Relaxed structures from a DFT study of gaseous TeH(NEtMe); name: (ethylmethylamido)hydridotellurium

They can include metastable forms and fragments. An ion may have rearranged or come apart. Learned potentials proposed many of the starting structures.

The neutral form of TeH(NEtMe) (3 C, 9 H, 1 N and 1 Te atoms, singlet), relaxed in ωB97X-D3(BJ):
14
pbc="F F F"
Te 0.459 -0.335 2.221
H 0.406 -1.973 1.896
C -1.808 0.773 -0.049
C -0.563 0.046 -0.534
N 0.612 0.272 0.312
C 1.839 -0.179 -0.334
H -2.147 0.39 0.925
H -2.63 0.641 -0.77
H -1.606 1.85 0.058
H -0.299 0.42 -1.539
H -0.772 -1.039 -0.651
H 1.841 -1.268 -0.545
H 1.962 0.353 -1.294
H 2.705 0.049 0.302

The cation of TeH(NEtMe) (3 C, 9 H, 1 N and 1 Te atoms, charge +1, doublet), relaxed in ωB97X-D3(BJ):
14
pbc="F F F"
Te -0.159 0.171 2.169
H 1.388 0.365 2.72
C -1.962 -0.203 -0.302
C -0.523 -0.113 -0.773
N 0.449 0.073 0.31
C 1.849 0.157 -0.095
H -2.127 -1.07 0.358
H -2.621 -0.338 -1.172
H -2.289 0.72 0.204
H -0.388 0.732 -1.471
H -0.227 -1.028 -1.315
H 2.139 -0.781 -0.595
H 1.968 0.989 -0.807
H 2.502 0.324 0.769

The anion of TeH(NEtMe) (3 C, 9 H, 1 N and 1 Te atoms, charge -1, doublet), relaxed in ωB97X-D3(BJ):
14
pbc="F F F"
Te 0.263 -3.097 1.842
H 0.469 -3.193 0.195
C -1.779 1.178 -0.308
C -0.528 0.31 -0.263
N 0.658 1.082 0
C 1.827 0.247 0.039
H -1.916 1.702 0.651
H -2.675 0.564 -0.495
H -1.705 1.94 -1.102
H -0.406 -0.251 -1.215
H -0.619 -0.486 0.51
H 1.727 -0.522 0.836
H 1.952 -0.325 -0.904
H 2.731 0.851 0.215
